Relaxed structures from a DFT study of cyclo[CH2CH2CH2CH2CH2] adsorbed on Mo(110)

They can include metastable forms and reference structures, such as a clean host or a free molecule. Learned potentials proposed many of the starting structures, and made any amorphous part.

A slab (C5H10Mo64), relaxed in rev-vdW-DF2 with the first 32 atoms held:
79
Lattice="10.9074 0 0 -3.6358 10.2836 0 0 0 25" pbc="T T F"
Mo 0 0 6
Mo 2.727 0 6
Mo 5.454 0 6
Mo 8.181 0 6
Mo -0.909 2.571 6
Mo 1.818 2.571 6
Mo 4.545 2.571 6
Mo 7.272 2.571 6
Mo -1.818 5.142 6
Mo 0.909 5.142 6
Mo 3.636 5.142 6
Mo 6.363 5.142 6
Mo -2.727 7.713 6
Mo 0 7.713 6
Mo 2.727 7.713 6
Mo 5.454 7.713 6
Mo 0.909 1.285 8.226
Mo 3.636 1.285 8.226
Mo 6.363 1.285 8.226
Mo 9.089 1.285 8.226
Mo 0 3.856 8.226
Mo 2.727 3.856 8.226
Mo 5.454 3.856 8.226
Mo 8.181 3.856 8.226
Mo -0.909 6.427 8.226
Mo 1.818 6.427 8.226
Mo 4.545 6.427 8.226
Mo 7.272 6.427 8.226
Mo -1.818 8.998 8.226
Mo 0.909 8.998 8.226
Mo 3.636 8.998 8.226
Mo 6.363 8.998 8.226
Mo 0 0 10.461
Mo 2.726 0 10.465
Mo 8.182 0 10.462
Mo -0.909 2.57 10.462
Mo 1.817 2.572 10.461
Mo 4.543 2.571 10.465
Mo 7.271 2.57 10.467
Mo -1.816 5.142 10.467
Mo 0.909 5.141 10.463
Mo 3.636 5.142 10.461
Mo 6.363 5.144 10.465
Mo -2.727 7.713 10.464
Mo -0.001 7.713 10.468
Mo 2.726 7.713 10.461
Mo 5.452 7.713 10.46
Mo 1.817 10.282 10.466
Mo 0.908 1.293 12.599
Mo 3.634 1.298 12.593
Mo 6.365 1.29 12.6
Mo 9.091 1.284 12.6
Mo 0.002 3.849 12.599
Mo 2.726 3.857 12.604
Mo 5.452 3.857 12.601
Mo 8.179 3.852 12.602
Mo -0.909 6.415 12.604
Mo 1.824 6.418 12.593
Mo 4.541 6.427 12.602
Mo 7.261 6.422 12.589
Mo -1.834 9.005 12.602
Mo 0.919 9 12.607
Mo 3.647 8.998 12.594
Mo 6.355 8.997 12.598
H 0.932 9.032 14.916
H -1.082 6.644 15.045
H -1.88 8.821 14.958
H 1.218 6.727 15.677
C -0.927 7.157 16.026
C -1.577 8.558 16.005
C 0.808 8.867 16.02
H 3.011 0.267 16.055
C 0.577 7.38 16.294
H 1.719 9.278 16.479
C -0.49 9.538 16.469
H -2.507 8.621 16.587
H -1.389 6.49 16.767
H 0.815 7.16 17.348
H -0.499 9.624 17.569

A slab (C5H10Mo64), relaxed in rev-vdW-DF2 with the first 32 atoms held:
79
Lattice="10.9074 0 0 -3.6358 10.2836 0 0 0 25" pbc="T T F"
Mo 0 0 6
Mo 2.727 0 6
Mo 5.454 0 6
Mo 8.181 0 6
Mo -0.909 2.571 6
Mo 1.818 2.571 6
Mo 4.545 2.571 6
Mo 7.272 2.571 6
Mo -1.818 5.142 6
Mo 0.909 5.142 6
Mo 3.636 5.142 6
Mo 6.363 5.142 6
Mo -2.727 7.713 6
Mo 0 7.713 6
Mo 2.727 7.713 6
Mo 5.454 7.713 6
Mo 0.909 1.285 8.226
Mo 3.636 1.285 8.226
Mo 6.363 1.285 8.226
Mo 9.089 1.285 8.226
Mo 0 3.856 8.226
Mo 2.727 3.856 8.226
Mo 5.454 3.856 8.226
Mo 8.181 3.856 8.226
Mo -0.909 6.427 8.226
Mo 1.818 6.427 8.226
Mo 4.545 6.427 8.226
Mo 7.272 6.427 8.226
Mo -1.818 8.998 8.226
Mo 0.909 8.998 8.226
Mo 3.636 8.998 8.226
Mo 6.363 8.998 8.226
Mo -0.001 0 10.461
Mo 2.727 0.001 10.465
Mo 5.453 0.001 10.468
Mo 8.181 0 10.463
Mo -0.908 2.571 10.462
Mo 1.818 2.57 10.461
Mo 4.544 2.571 10.464
Mo 7.272 2.569 10.467
Mo -1.817 5.143 10.467
Mo 0.91 5.141 10.462
Mo 3.635 5.143 10.459
Mo 6.361 5.141 10.465
Mo -2.728 7.714 10.464
Mo 0.001 7.713 10.466
Mo 2.727 7.713 10.461
Mo 5.454 7.713 10.461
Mo 0.902 1.284 12.599
Mo 3.623 1.297 12.604
Mo 6.373 1.289 12.603
Mo 9.098 1.286 12.598
Mo 0.001 3.855 12.6
Mo 2.726 3.863 12.599
Mo 5.455 3.868 12.59
Mo 8.184 3.859 12.602
Mo -0.913 6.423 12.599
Mo 1.822 6.415 12.593
Mo 4.543 6.43 12.602
Mo 7.27 6.428 12.601
Mo -1.831 8.995 12.593
Mo 0.908 8.986 12.605
Mo 3.647 8.994 12.593
Mo 6.362 8.999 12.604
H 0.88 8.91 14.914
H 3.817 1.327 14.967
H 6.141 1.343 15.041
H 3.174 9.403 15.59
C 5.715 1 16.015
C 4.178 1.148 16.013
C 1.032 9.081 16.014
H -1.025 9.88 16.12
C 2.371 9.784 16.247
H 0.959 8.084 16.472
C -0.012 10.086 16.498
H 3.817 2.012 16.588
H 6.196 1.638 16.771
H 2.701 9.614 17.285
H -0.057 10.067 17.601

A slab (C5H10Mo64), relaxed in rev-vdW-DF2 with the first 32 atoms held:
79
Lattice="10.9074 0 0 -3.6358 10.2836 0 0 0 25" pbc="T T F"
Mo 0 0 6
Mo 2.727 0 6
Mo 5.454 0 6
Mo 8.181 0 6
Mo -0.909 2.571 6
Mo 1.818 2.571 6
Mo 4.545 2.571 6
Mo 7.272 2.571 6
Mo -1.818 5.142 6
Mo 0.909 5.142 6
Mo 3.636 5.142 6
Mo 6.363 5.142 6
Mo -2.727 7.713 6
Mo 0 7.713 6
Mo 2.727 7.713 6
Mo 5.454 7.713 6
Mo 0.909 1.285 8.226
Mo 3.636 1.285 8.226
Mo 6.363 1.285 8.226
Mo 9.089 1.285 8.226
Mo 0 3.856 8.226
Mo 2.727 3.856 8.226
Mo 5.454 3.856 8.226
Mo 8.181 3.856 8.226
Mo -0.909 6.427 8.226
Mo 1.818 6.427 8.226
Mo 4.545 6.427 8.226
Mo 7.272 6.427 8.226
Mo -1.818 8.998 8.226
Mo 0.909 8.998 8.226
Mo 3.636 8.998 8.226
Mo 6.363 8.998 8.226
Mo 0.003 0 10.462
Mo 2.728 0 10.459
Mo 8.18 -0.001 10.463
Mo 1.818 2.571 10.463
Mo 4.544 2.57 10.459
Mo 7.271 2.574 10.462
Mo 9.996 2.567 10.467
Mo -1.818 5.142 10.463
Mo 0.912 5.146 10.467
Mo 3.637 5.139 10.462
Mo 6.364 5.142 10.458
Mo -2.727 7.712 10.459
Mo -0.003 7.713 10.462
Mo 2.727 7.714 10.463
Mo 5.444 7.72 10.469
Mo 1.828 10.276 10.468
Mo 0.915 1.286 12.601
Mo 3.633 1.288 12.603
Mo 6.364 1.305 12.578
Mo 9.1 1.302 12.596
Mo 0.001 3.856 12.607
Mo 2.729 3.85 12.6
Mo 5.454 3.856 12.605
Mo 8.178 3.862 12.6
Mo -0.915 6.427 12.6
Mo 1.806 6.412 12.596
Mo 4.547 6.404 12.574
Mo 7.275 6.425 12.604
Mo -1.817 8.998 12.604
Mo 0.892 8.991 12.58
Mo 6.383 9.005 12.576
Mo 3.632 9 12.697
H 4.349 8.373 14.666
H 2.95 9.581 14.757
C 3.68 8.97 15.354
H 2.874 6.98 15.875
H 8.097 0.66 15.973
H 5.622 9.617 16.112
C 4.559 9.881 16.243
C 2.923 8 16.286
H 1.884 8.345 16.419
H 4.589 7.457 17.573
C 3.689 8.094 17.614
C 4.102 9.57 17.678
H 3.224 10.187 17.936
H 4.882 9.774 18.424
H 3.089 7.768 18.475

A slab (C5H10Mo64), relaxed in rev-vdW-DF2 with the first 32 atoms held:
79
Lattice="10.9074 0 0 -3.6358 10.2836 0 0 0 25" pbc="T T F"
Mo 0 0 6
Mo 2.727 0 6
Mo 5.454 0 6
Mo 8.181 0 6
Mo -0.909 2.571 6
Mo 1.818 2.571 6
Mo 4.545 2.571 6
Mo 7.272 2.571 6
Mo -1.818 5.142 6
Mo 0.909 5.142 6
Mo 3.636 5.142 6
Mo 6.363 5.142 6
Mo -2.727 7.713 6
Mo 0 7.713 6
Mo 2.727 7.713 6
Mo 5.454 7.713 6
Mo 0.909 1.285 8.226
Mo 3.636 1.285 8.226
Mo 6.363 1.285 8.226
Mo 9.089 1.285 8.226
Mo 0 3.856 8.226
Mo 2.727 3.856 8.226
Mo 5.454 3.856 8.226
Mo 8.181 3.856 8.226
Mo -0.909 6.427 8.226
Mo 1.818 6.427 8.226
Mo 4.545 6.427 8.226
Mo 7.272 6.427 8.226
Mo -1.818 8.998 8.226
Mo 0.909 8.998 8.226
Mo 3.636 8.998 8.226
Mo 6.363 8.998 8.226
Mo -0.001 0 10.461
Mo 2.725 0 10.462
Mo 5.454 0.001 10.466
Mo 8.181 0 10.465
Mo -0.909 2.571 10.465
Mo 1.819 2.571 10.46
Mo 4.545 2.571 10.461
Mo 7.272 2.57 10.468
Mo 0.908 5.14 10.465
Mo 3.636 5.141 10.461
Mo 6.362 5.142 10.463
Mo 9.087 5.141 10.467
Mo -2.728 7.713 10.462
Mo 0 7.714 10.467
Mo 2.729 7.713 10.464
Mo 5.454 7.712 10.461
Mo 0.915 1.286 12.599
Mo 3.623 1.284 12.594
Mo 6.351 1.28 12.606
Mo 9.106 1.279 12.603
Mo 0.01 3.861 12.59
Mo 2.729 3.856 12.602
Mo 5.445 3.865 12.593
Mo 8.178 3.868 12.603
Mo -0.908 6.431 12.603
Mo 1.819 6.426 12.601
Mo 4.546 6.426 12.604
Mo 7.269 6.435 12.598
Mo -1.82 8.999 12.6
Mo 0.905 8.993 12.599
Mo 3.638 8.984 12.592
Mo 6.363 8.991 12.6
H 6.329 1.168 14.907
H 9.112 1.52 14.969
H 8.231 3.667 15.043
H 5.928 3.47 15.63
C 6.431 1.356 16.01
C 8.797 1.776 16.013
C 8.085 3.147 16.021
H 4.303 10.026 16.086
C 6.588 2.856 16.267
C 7.754 0.753 16.482
H 5.534 0.91 16.463
H 9.728 1.76 16.598
H 8.505 3.834 16.77
H 6.322 3.079 17.313
H 7.754 0.685 17.584

A slab (C5H10Mo64), relaxed in rev-vdW-DF2 with the first 32 atoms held:
79
Lattice="10.9074 0 0 -3.6358 10.2836 0 0 0 25" pbc="T T F"
Mo 0 0 6
Mo 2.727 0 6
Mo 5.454 0 6
Mo 8.181 0 6
Mo -0.909 2.571 6
Mo 1.818 2.571 6
Mo 4.545 2.571 6
Mo 7.272 2.571 6
Mo -1.818 5.142 6
Mo 0.909 5.142 6
Mo 3.636 5.142 6
Mo 6.363 5.142 6
Mo -2.727 7.713 6
Mo 0 7.713 6
Mo 2.727 7.713 6
Mo 5.454 7.713 6
Mo 0.909 1.285 8.226
Mo 3.636 1.285 8.226
Mo 6.363 1.285 8.226
Mo 9.089 1.285 8.226
Mo 0 3.856 8.226
Mo 2.727 3.856 8.226
Mo 5.454 3.856 8.226
Mo 8.181 3.856 8.226
Mo -0.909 6.427 8.226
Mo 1.818 6.427 8.226
Mo 4.545 6.427 8.226
Mo 7.272 6.427 8.226
Mo -1.818 8.998 8.226
Mo 0.909 8.998 8.226
Mo 3.636 8.998 8.226
Mo 6.363 8.998 8.226
Mo 0 -0.001 10.466
Mo 2.728 0 10.462
Mo 5.455 0 10.461
Mo 8.18 0 10.465
Mo 1.817 2.57 10.467
Mo 4.545 2.571 10.462
Mo 7.271 2.572 10.461
Mo 9.997 2.571 10.464
Mo -1.818 5.142 10.461
Mo 0.909 5.144 10.465
Mo 3.638 5.143 10.467
Mo 6.363 5.142 10.463
Mo -2.727 7.713 10.461
Mo -0.001 7.713 10.46
Mo 2.727 7.714 10.464
Mo 5.453 7.714 10.468
Mo 0.912 1.291 12.599
Mo 3.638 1.285 12.6
Mo 6.362 1.295 12.598
Mo 9.089 1.3 12.593
Mo -0.001 3.858 12.601
Mo 2.726 3.853 12.603
Mo 5.455 3.85 12.599
Mo 8.18 3.858 12.604
Mo -0.912 6.428 12.602
Mo 1.809 6.423 12.591
Mo 4.545 6.418 12.604
Mo 7.278 6.418 12.592
Mo -1.805 8.999 12.593
Mo 0.903 8.998 12.598
Mo 3.622 9.008 12.603
Mo 6.375 9.002 12.605
H 6.465 9.019 14.897
H 3.641 8.898 14.956
H 4.373 6.7 15.077
H 6.678 6.722 15.696
H 8.593 0.322 16.011
C 4.548 7.223 16.047
C 3.942 8.644 16.006
C 6.336 8.879 16.005
C 6.061 7.404 16.305
C 5.061 9.598 16.445
H 7.261 9.269 16.452
H 3.019 8.746 16.593
H 4.07 6.585 16.804
H 6.297 7.196 17.361
H 5.061 9.707 17.543
